Relaxed structures from a DFT study of MeSO3H adsorbed on bare W(110)

They can include metastable forms and reference structures, such as a clean host or a free molecule. Learned potentials proposed many of the starting structures, and made any amorphous part.

A slab (CH4O3SW64), relaxed in r2SCAN+rVV10 with the first 32 atoms held:
73
Lattice="10.9511 0 0 -3.6504 10.3248 0 0 0 28" pbc="T T F"
W 0.913 1.291 5
W 3.65 1.291 5
W 6.388 1.291 5
W 9.126 1.291 5
W 0 3.872 5
W 2.738 3.872 5
W 5.476 3.872 5
W 8.213 3.872 5
W -0.913 6.453 5
W 1.825 6.453 5
W 4.563 6.453 5
W 7.301 6.453 5
W -1.825 9.034 5
W 0.913 9.034 5
W 3.65 9.034 5
W 6.388 9.034 5
W 0 0 7.235
W 2.738 0 7.235
W 5.476 0 7.235
W 8.213 0 7.235
W -0.913 2.581 7.235
W 1.825 2.581 7.235
W 4.563 2.581 7.235
W 7.301 2.581 7.235
W -1.825 5.162 7.235
W 0.913 5.162 7.235
W 3.65 5.162 7.235
W 6.388 5.162 7.235
W -2.738 7.744 7.235
W 0 7.744 7.235
W 2.738 7.744 7.235
W 5.476 7.744 7.235
W 0.914 1.29 9.481
W 3.65 1.29 9.473
W 6.388 1.293 9.475
W 9.127 1.294 9.475
W 0.001 3.873 9.479
W 2.738 3.87 9.476
W 5.475 3.874 9.475
W 8.213 3.873 9.48
W -0.914 6.453 9.475
W 1.826 6.454 9.479
W 4.548 6.461 9.485
W 7.3 6.451 9.473
W -1.824 9.034 9.475
W 0.927 9.023 9.485
W 3.65 9.033 9.479
W 6.39 9.035 9.477
W 5.479 0.018 11.618
W 8.225 0.014 11.633
W 1.823 2.572 11.641
W 4.561 2.58 11.64
W 7.299 2.582 11.644
W 10.031 2.575 11.646
W 0.902 5.147 11.625
W 3.648 5.147 11.623
W 6.385 5.169 11.641
W 9.119 5.159 11.641
W -2.735 7.742 11.639
W -0.013 7.734 11.623
W 5.489 7.763 11.624
W -3.646 10.321 11.65
W -0.911 10.322 11.643
W 2.738 7.745 11.785
H 4.757 8.936 13.816
O 2.634 7.653 13.935
H 6.024 0.081 14.535
O 4.632 8.773 14.828
S 3.193 8.291 15.144
C 2.278 9.765 15.417
H 1.24 9.479 15.579
O 3.207 7.484 16.31
H 2.694 10.254 16.296

A slab (CH4O3SW64), relaxed in r2SCAN+rVV10 with the first 32 atoms held:
73
Lattice="10.9511 0 0 -3.6504 10.3248 0 0 0 28" pbc="T T F"
W 0.913 1.291 5
W 3.65 1.291 5
W 6.388 1.291 5
W 9.126 1.291 5
W 0 3.872 5
W 2.738 3.872 5
W 5.476 3.872 5
W 8.213 3.872 5
W -0.913 6.453 5
W 1.825 6.453 5
W 4.563 6.453 5
W 7.301 6.453 5
W -1.825 9.034 5
W 0.913 9.034 5
W 3.65 9.034 5
W 6.388 9.034 5
W 0 0 7.235
W 2.738 0 7.235
W 5.476 0 7.235
W 8.213 0 7.235
W -0.913 2.581 7.235
W 1.825 2.581 7.235
W 4.563 2.581 7.235
W 7.301 2.581 7.235
W -1.825 5.162 7.235
W 0.913 5.162 7.235
W 3.65 5.162 7.235
W 6.388 5.162 7.235
W -2.738 7.744 7.235
W 0 7.744 7.235
W 2.738 7.744 7.235
W 5.476 7.744 7.235
W 0.909 1.289 9.471
W 3.651 1.291 9.479
W 6.374 1.3 9.487
W 9.124 1.29 9.474
W 0.001 3.872 9.476
W 2.752 3.86 9.485
W 5.475 3.871 9.477
W 8.216 3.871 9.477
W -0.911 6.452 9.482
W 1.825 6.452 9.475
W 4.564 6.458 9.469
W 7.302 6.453 9.478
W -1.824 9.034 9.479
W 0.914 9.032 9.477
W 3.65 9.037 9.474
W 6.388 9.036 9.479
W 8.211 0.001 11.641
W 10.948 0 11.638
W -0.911 2.584 11.641
W 1.812 2.571 11.625
W 7.318 2.592 11.624
W -1.818 5.164 11.645
W 3.657 5.18 11.62
W 6.396 5.174 11.628
W -0.001 7.735 11.643
W 2.735 7.739 11.643
W 5.471 7.742 11.639
W 8.211 7.741 11.649
W -0.922 10.311 11.628
W 1.822 10.305 11.624
W 0.921 5.159 11.65
W 4.566 2.584 11.778
H 2.613 3.995 13.838
O 4.607 2.476 13.939
H 5.169 5.163 14.564
O 2.729 3.784 14.833
S 4.112 3.152 15.15
C 5.167 4.524 15.451
H 6.163 4.128 15.643
O 4.002 2.342 16.308
H 4.78 5.055 16.318

A slab (CH4O3SW64), relaxed in r2SCAN+rVV10 with the first 32 atoms held:
73
Lattice="10.9511 0 0 -3.6504 10.3248 0 0 0 28" pbc="T T F"
W 0.913 1.291 5
W 3.65 1.291 5
W 6.388 1.291 5
W 9.126 1.291 5
W 0 3.872 5
W 2.738 3.872 5
W 5.476 3.872 5
W 8.213 3.872 5
W -0.913 6.453 5
W 1.825 6.453 5
W 4.563 6.453 5
W 7.301 6.453 5
W -1.825 9.034 5
W 0.913 9.034 5
W 3.65 9.034 5
W 6.388 9.034 5
W 0 0 7.235
W 2.738 0 7.235
W 5.476 0 7.235
W 8.213 0 7.235
W -0.913 2.581 7.235
W 1.825 2.581 7.235
W 4.563 2.581 7.235
W 7.301 2.581 7.235
W -1.825 5.162 7.235
W 0.913 5.162 7.235
W 3.65 5.162 7.235
W 6.388 5.162 7.235
W -2.738 7.744 7.235
W 0 7.744 7.235
W 2.738 7.744 7.235
W 5.476 7.744 7.235
W 0.911 1.29 9.474
W 3.648 1.289 9.473
W 6.388 1.292 9.48
W 9.112 1.3 9.487
W 0.001 3.871 9.477
W 2.738 3.873 9.473
W 5.491 3.863 9.481
W 8.212 3.871 9.479
W -0.913 6.452 9.479
W 1.826 6.452 9.481
W 4.563 6.452 9.475
W 7.301 6.456 9.473
W -1.826 9.034 9.479
W 0.913 9.032 9.476
W 3.651 9.032 9.478
W 6.389 9.036 9.473
W 0 0.003 11.64
W 2.735 0.006 11.645
W -0.894 2.592 11.623
W 1.828 2.585 11.64
W 4.556 2.563 11.623
W -1.816 5.176 11.626
W 0.92 5.167 11.644
W 3.654 5.155 11.642
W 6.39 5.173 11.62
W -2.738 7.749 11.639
W 0.005 7.748 11.646
W 2.737 7.739 11.645
W 5.476 7.74 11.641
W 1.815 10.313 11.636
W 4.564 10.303 11.622
W 7.296 2.585 11.784
H 5.31 1.44 13.815
O 7.502 2.558 13.931
H 5.435 4.281 14.647
O 5.49 1.471 14.833
S 6.702 2.38 15.159
C 5.994 3.944 15.524
H 6.815 4.625 15.745
O 7.402 1.869 16.282
H 5.341 3.822 16.386

A slab (CH4O3SW64), relaxed in r2SCAN+rVV10 with the first 32 atoms held:
73
Lattice="10.9511 0 0 -3.6504 10.3248 0 0 0 28" pbc="T T F"
W 0.913 1.291 5
W 3.65 1.291 5
W 6.388 1.291 5
W 9.126 1.291 5
W 0 3.872 5
W 2.738 3.872 5
W 5.476 3.872 5
W 8.213 3.872 5
W -0.913 6.453 5
W 1.825 6.453 5
W 4.563 6.453 5
W 7.301 6.453 5
W -1.825 9.034 5
W 0.913 9.034 5
W 3.65 9.034 5
W 6.388 9.034 5
W 0 0 7.235
W 2.738 0 7.235
W 5.476 0 7.235
W 8.213 0 7.235
W -0.913 2.581 7.235
W 1.825 2.581 7.235
W 4.563 2.581 7.235
W 7.301 2.581 7.235
W -1.825 5.162 7.235
W 0.913 5.162 7.235
W 3.65 5.162 7.235
W 6.388 5.162 7.235
W -2.738 7.744 7.235
W 0 7.744 7.235
W 2.738 7.744 7.235
W 5.476 7.744 7.235
W 0.91 1.29 9.479
W 3.637 1.288 9.467
W 6.392 1.289 9.471
W 9.125 1.292 9.482
W 0.007 3.863 9.485
W 2.737 3.871 9.484
W 5.471 3.882 9.478
W 8.213 3.871 9.476
W -0.914 6.454 9.471
W 1.834 6.45 9.478
W 4.565 6.454 9.478
W 7.303 6.454 9.478
W -1.826 9.033 9.479
W 0.912 9.033 9.469
W 3.65 9.036 9.479
W 6.388 9.035 9.482
W 5.48 0.003 11.643
W 8.214 0.005 11.644
W 4.589 2.564 11.582
W 10.031 2.575 11.639
W 0.883 5.181 11.603
W 6.39 5.16 11.645
W 9.119 5.157 11.646
W 0 7.745 11.641
W 5.478 7.748 11.642
W 8.21 7.737 11.64
W 2.736 7.765 11.626
W -0.907 10.319 11.622
W 7.3 10.32 11.645
W 1.841 2.597 11.731
W 7.298 2.58 11.66
W 3.644 5.159 11.717
H 5.095 3.224 13.906
O 2.131 2.856 14.038
O 3.284 5.068 13.982
S 3.131 3.754 14.603
O 4.516 3.077 14.752
C 2.692 4.001 16.277
H 1.707 4.466 16.268
H 3.434 4.654 16.73
H 2.658 3.029 16.764

A slab (CH4O3SW64), relaxed in r2SCAN+rVV10 with the first 32 atoms held:
73
Lattice="10.9511 0 0 -3.6504 10.3248 0 0 0 28" pbc="T T F"
W 0.913 1.291 5
W 3.65 1.291 5
W 6.388 1.291 5
W 9.126 1.291 5
W 0 3.872 5
W 2.738 3.872 5
W 5.476 3.872 5
W 8.213 3.872 5
W -0.913 6.453 5
W 1.825 6.453 5
W 4.563 6.453 5
W 7.301 6.453 5
W -1.825 9.034 5
W 0.913 9.034 5
W 3.65 9.034 5
W 6.388 9.034 5
W 0 0 7.235
W 2.738 0 7.235
W 5.476 0 7.235
W 8.213 0 7.235
W -0.913 2.581 7.235
W 1.825 2.581 7.235
W 4.563 2.581 7.235
W 7.301 2.581 7.235
W -1.825 5.162 7.235
W 0.913 5.162 7.235
W 3.65 5.162 7.235
W 6.388 5.162 7.235
W -2.738 7.744 7.235
W 0 7.744 7.235
W 2.738 7.744 7.235
W 5.476 7.744 7.235
W 0.908 1.291 9.469
W 3.652 1.267 9.47
W 6.383 1.296 9.489
W 9.11 1.307 9.479
W 0.001 3.873 9.474
W 2.738 3.868 9.476
W 5.491 3.883 9.494
W 8.216 3.885 9.474
W -0.907 6.45 9.479
W 1.837 6.439 9.478
W 4.569 6.444 9.483
W 7.314 6.46 9.475
W -1.827 9.033 9.48
W 0.913 9.018 9.465
W 3.632 9.043 9.469
W 6.386 9.039 9.47
W 0.005 0.008 11.638
W 8.215 0.007 11.61
W -0.906 2.598 11.634
W 1.811 2.58 11.64
W 4.502 2.552 11.611
W 0.94 5.155 11.643
W 9.118 5.174 11.634
W -2.73 7.744 11.64
W 0.001 7.727 11.627
W 2.754 7.733 11.629
W 5.489 7.808 11.599
W -0.943 10.305 11.614
W 3.647 5.187 11.728
W 6.402 5.176 11.688
W 1.839 10.269 11.739
W 7.327 2.584 11.75
O 5.069 5.144 13.356
S 5.402 1.945 13.75
O 5.417 0.412 13.841
O 6.844 2.476 13.836
H 5.021 5.956 13.878
H 3.754 1.988 15.423
C 4.763 2.391 15.355
H 4.76 3.478 15.402
H 5.424 1.952 16.102

A slab (CH4O3SW64), relaxed in rev-vdW-DF2 with the first 32 atoms held:
73
Lattice="10.9873 0 0 -3.6624 10.3589 0 0 0 28.0924" pbc="T T F"
W 0.916 1.295 5.016
W 3.662 1.295 5.016
W 6.409 1.295 5.016
W 9.156 1.295 5.016
W 0 3.885 5.016
W 2.747 3.885 5.016
W 5.494 3.885 5.016
W 8.24 3.885 5.016
W -0.916 6.474 5.016
W 1.831 6.474 5.016
W 4.578 6.474 5.016
W 7.325 6.474 5.016
W -1.831 9.064 5.016
W 0.916 9.064 5.016
W 3.662 9.064 5.016
W 6.409 9.064 5.016
W 0 0 7.259
W 2.747 0 7.259
W 5.494 0 7.259
W 8.24 0 7.259
W -0.916 2.59 7.259
W 1.831 2.59 7.259
W 4.578 2.59 7.259
W 7.325 2.59 7.259
W -1.831 5.179 7.259
W 0.916 5.179 7.259
W 3.662 5.179 7.259
W 6.409 5.179 7.259
W -2.747 7.77 7.259
W 0 7.77 7.259
W 2.747 7.77 7.259
W 5.494 7.77 7.259
W 0.916 1.294 9.507
W 3.662 1.293 9.5
W 6.41 1.298 9.502
W 9.156 1.297 9.501
W 0.001 3.886 9.506
W 2.747 3.882 9.504
W 5.494 3.886 9.502
W 8.24 3.885 9.506
W -0.918 6.474 9.502
W 1.832 6.476 9.507
W 4.563 6.482 9.511
W 7.324 6.472 9.5
W -1.83 9.064 9.502
W 0.93 9.052 9.511
W 3.662 9.061 9.507
W 6.412 9.065 9.504
W 5.499 0.019 11.65
W 8.253 0.015 11.67
W 1.829 2.58 11.674
W 4.575 2.588 11.672
W 7.322 2.591 11.677
W 10.064 2.584 11.678
W 0.904 5.163 11.66
W 3.66 5.162 11.655
W 6.406 5.186 11.672
W 9.149 5.176 11.674
W -2.745 7.768 11.671
W -0.014 7.759 11.656
W 5.507 7.789 11.657
W -3.658 10.355 11.682
W -0.913 10.356 11.674
W 2.748 7.772 11.806
H 4.781 8.966 13.851
O 2.639 7.667 13.975
H 6.005 0.066 14.586
O 4.652 8.814 14.877
S 3.203 8.309 15.196
C 2.269 9.786 15.481
H 1.231 9.484 15.665
O 3.228 7.491 16.369
H 2.7 10.287 16.357

A slab (CH4O3SW64), relaxed in vdW-DF2 with the first 32 atoms held:
73
Lattice="11.2424 0 0 -3.7475 10.5994 0 0 0 28.7448" pbc="T T F"
W 0.937 1.325 5.133
W 3.747 1.325 5.133
W 6.558 1.325 5.133
W 9.369 1.325 5.133
W 0 3.975 5.133
W 2.811 3.975 5.133
W 5.622 3.975 5.133
W 8.431 3.975 5.133
W -0.937 6.625 5.133
W 1.873 6.625 5.133
W 4.684 6.625 5.133
W 7.495 6.625 5.133
W -1.874 9.274 5.133
W 0.937 9.274 5.133
W 3.747 9.274 5.133
W 6.558 9.274 5.133
W 0 0 7.428
W 2.811 0 7.428
W 5.622 0 7.428
W 8.431 0 7.428
W -0.937 2.65 7.428
W 1.873 2.65 7.428
W 4.684 2.65 7.428
W 7.495 2.65 7.428
W -1.874 5.299 7.428
W 0.937 5.299 7.428
W 3.747 5.299 7.428
W 6.558 5.299 7.428
W -2.811 7.95 7.428
W 0 7.95 7.428
W 2.811 7.95 7.428
W 5.622 7.95 7.428
W 0.938 1.325 9.732
W 3.747 1.324 9.725
W 6.558 1.328 9.726
W 9.369 1.327 9.727
W 0.002 3.977 9.731
W 2.811 3.973 9.728
W 5.622 3.976 9.726
W 8.432 3.975 9.731
W -0.939 6.624 9.727
W 1.875 6.628 9.733
W 4.67 6.632 9.735
W 7.494 6.623 9.724
W -1.873 9.275 9.726
W 0.95 9.263 9.735
W 3.746 9.271 9.734
W 6.56 9.276 9.728
W 5.627 0.021 11.926
W 8.445 0.016 11.946
W 1.87 2.64 11.95
W 4.682 2.648 11.948
W 0.924 5.281 11.936
W 3.746 5.279 11.931
W 6.554 5.306 11.948
W 9.362 5.296 11.949
W -2.809 7.948 11.947
W -0.016 7.939 11.932
W 5.639 7.969 11.932
W 10.299 2.644 11.956
W 7.494 2.65 11.952
W -3.743 10.597 11.957
W -0.934 10.597 11.95
W 2.81 7.953 12.068
O 2.71 7.83 14.368
H 4.88 9.164 14.359
H 2.367 10.581 15.125
O 4.739 8.981 15.346
S 3.252 8.422 15.625
C 2.301 9.914 15.985
H 1.273 9.597 16.157
O 3.302 7.569 16.786
H 2.731 10.368 16.875

A slab (CH4O3SW64), relaxed in rev-vdW-DF2 with the first 32 atoms held:
73
Lattice="10.9873 0 0 -3.6624 10.3589 0 0 0 28.0924" pbc="T T F"
W 0.916 1.295 5.016
W 3.662 1.295 5.016
W 6.409 1.295 5.016
W 9.156 1.295 5.016
W 0 3.885 5.016
W 2.747 3.885 5.016
W 5.494 3.885 5.016
W 8.24 3.885 5.016
W -0.916 6.474 5.016
W 1.831 6.474 5.016
W 4.578 6.474 5.016
W 7.325 6.474 5.016
W -1.831 9.064 5.016
W 0.916 9.064 5.016
W 3.662 9.064 5.016
W 6.409 9.064 5.016
W 0 0 7.259
W 2.747 0 7.259
W 5.494 0 7.259
W 8.24 0 7.259
W -0.916 2.59 7.259
W 1.831 2.59 7.259
W 4.578 2.59 7.259
W 7.325 2.59 7.259
W -1.831 5.179 7.259
W 0.916 5.179 7.259
W 3.662 5.179 7.259
W 6.409 5.179 7.259
W -2.747 7.77 7.259
W 0 7.77 7.259
W 2.747 7.77 7.259
W 5.494 7.77 7.259
W 0.911 1.296 9.497
W 3.664 1.271 9.497
W 6.404 1.301 9.517
W 9.14 1.311 9.507
W 0.001 3.886 9.502
W 2.747 3.881 9.502
W 5.509 3.895 9.519
W 8.243 3.897 9.501
W -0.911 6.472 9.508
W 1.844 6.46 9.506
W 4.582 6.465 9.511
W 7.337 6.48 9.503
W 0.917 9.049 9.493
W -1.834 9.063 9.508
W 3.643 9.074 9.498
W 6.407 9.07 9.497
W 8.242 0.007 11.645
W 4.513 2.567 11.643
W 5.509 7.838 11.631
W -0.948 10.335 11.648
W 0.004 0.008 11.672
W -0.91 2.608 11.668
W 1.813 2.585 11.671
W 0.942 5.17 11.675
W 6.428 5.186 11.712
W 9.147 5.194 11.668
W -2.739 7.772 11.676
W 0 7.751 11.662
W 2.761 7.761 11.666
W 7.352 2.591 11.776
W 3.655 5.209 11.754
W 1.848 10.303 11.766
O 5.081 5.185 13.388
S 5.413 1.958 13.798
O 5.418 0.407 13.878
O 6.874 2.486 13.873
H 5.038 6.02 13.896
C 4.803 2.398 15.434
H 3.786 1.996 15.521
H 4.808 3.493 15.484
H 5.483 1.95 16.17

A slab (CH4O3SW64), relaxed in vdW-DF2 with the first 32 atoms held:
73
Lattice="11.2424 0 0 -3.7475 10.5994 0 0 0 28.7448" pbc="T T F"
W 0.937 1.325 5.133
W 3.747 1.325 5.133
W 6.558 1.325 5.133
W 9.369 1.325 5.133
W 0 3.975 5.133
W 2.811 3.975 5.133
W 5.622 3.975 5.133
W 8.431 3.975 5.133
W -0.937 6.625 5.133
W 1.873 6.625 5.133
W 4.684 6.625 5.133
W 7.495 6.625 5.133
W -1.874 9.274 5.133
W 0.937 9.274 5.133
W 3.747 9.274 5.133
W 6.558 9.274 5.133
W 0 0 7.428
W 2.811 0 7.428
W 5.622 0 7.428
W 8.431 0 7.428
W -0.937 2.65 7.428
W 1.873 2.65 7.428
W 4.684 2.65 7.428
W 7.495 2.65 7.428
W -1.874 5.299 7.428
W 0.937 5.299 7.428
W 3.747 5.299 7.428
W 6.558 5.299 7.428
W -2.811 7.95 7.428
W 0 7.95 7.428
W 2.811 7.95 7.428
W 5.622 7.95 7.428
W 0.932 1.327 9.72
W 3.752 1.303 9.725
W 6.554 1.33 9.746
W 9.351 1.343 9.729
W 0 3.976 9.725
W 2.811 3.973 9.726
W 8.434 3.988 9.725
W -0.931 6.622 9.731
W 1.887 6.61 9.729
W 4.688 6.614 9.739
W 7.508 6.63 9.726
W -1.876 9.274 9.732
W 0.939 9.259 9.718
W 3.727 9.285 9.72
W 6.557 9.28 9.72
W 5.635 3.983 9.754
W 0.005 0.01 11.947
W 8.435 0.007 11.918
W 1.853 2.642 11.944
W 4.6 2.625 11.913
W -0.934 2.671 11.943
W 0.968 5.287 11.95
W 9.358 5.319 11.944
W -0.001 7.929 11.936
W 2.823 7.944 11.941
W 5.641 8.028 11.903
W -0.977 10.568 11.921
W 3.725 5.338 12.031
W 6.596 5.313 11.991
W -2.801 7.953 11.95
W 1.896 10.534 12.043
W 7.536 2.647 12.054
O 5.198 5.269 13.697
O 5.528 0.443 14.217
S 5.535 2.01 14.186
O 7.011 2.547 14.204
H 5.164 6.065 14.257
C 4.987 2.423 15.886
H 3.984 2.019 16.008
H 4.993 3.508 15.961
H 5.696 1.963 16.573
